Relaxed structures from a DFT study of perovskite NaTaO3; (001) film at -3% biaxial strain

They can include metastable forms, forms that only their symmetry keeps from distorting, and reference structures, such as a clean host or a free molecule. Many lattices were held, and may come from another functional. Learned potentials proposed many of the starting structures, and made any amorphous part.

A crystal, started in the perovskite structure (NaTaO3), loosely relaxed in PBEsol while clamped as a (001) film:
{"group": "Pnma", "cell": {"a": 5.337, "b": 7.902, "c": 5.337}, "sites": [["Na", "4c", 0.0222, 0.25, 0.5038], ["O", "4c", 0.0142, 0.75, 0.0509], ["O", "8d", 0.1882, 0.5262, 0.688], ["Ta", "4a", 0, 0, 0]]}

A crystal, started in the perovskite structure (NaTaO3), loosely relaxed in PBEsol while clamped as a (001) film:
{"group": "Pm", "cell": {"a": 5.446, "b": 7.547, "c": 5.51, "beta": 92.92}, "sites": [["Na", "1a", 0.4973, 0, 0.5292], ["Na", "1a", 0.9787, 0, 0.0309], ["Na", "1b", 0.478, 0.5, 0.4782], ["Na", "1b", 0.9878, 0.5, 0.9961], ["O", "1a", 0.0784, 0, 0.5154], ["O", "1a", 0.4075, 0, 0.9513], ["O", "1b", 0.5712, 0.5, 0.0433], ["O", "1b", 0.9042, 0.5, 0.4711], ["O", "2c", 0.2106, 0.2761, 0.2217], ["O", "2c", 0.2692, 0.3097, 0.7205], ["O", "2c", 0.7134, 0.1901, 0.2747], ["O", "2c", 0.7688, 0.2236, 0.7789], ["Ta", "2c", 0.478, 0.2507, 0.0089], ["Ta", "2c", 0.9815, 0.2489, 0.5121]]}

A crystal, started in the perovskite structure (NaTaO3), relaxed in PBEsol while clamped as a (001) film:
{"group": "Pna2_1", "cell": {"a": 5.337, "b": 5.337, "c": 7.931}, "sites": [["Na", "4a", 0.022, 0.5031, 0.9976], ["O", "4a", 0.014, 0.0513, 0.503], ["O", "4a", 0.1859, 0.6877, 0.7289], ["O", "4a", 0.1925, 0.6902, 0.2815], ["Ta", "4a", 0.0013, 0.9981, 0.244]]}

A crystal, started in the perovskite structure (NaTaO3), relaxed in r2SCAN+rVV10 while clamped as a (001) film:
{"group": "Pna2_1", "cell": {"a": 5.305, "b": 5.305, "c": 7.871}, "sites": [["Na", "4a", 0.03, 0.5006, 0.998], ["O", "4a", 0.0179, 0.0632, 0.5027], ["O", "4a", 0.1841, 0.6861, 0.7217], ["O", "4a", 0.1921, 0.6893, 0.2873], ["Ta", "4a", 0.0015, 0.9982, 0.2452]]}

A crystal, started in the perovskite structure (NaTaO3), relaxed in LDA while clamped as a (001) film:
{"group": "Pna2_1", "cell": {"a": 5.277, "b": 5.277, "c": 7.833}, "sites": [["Na", "4a", 0.0282, 0.5032, 0.9986], ["O", "4a", 0.0183, 0.0608, 0.502], ["O", "4a", 0.182, 0.6836, 0.7225], ["O", "4a", 0.1884, 0.6861, 0.2856], ["Ta", "4a", 0.0013, 0.9985, 0.2462]]}
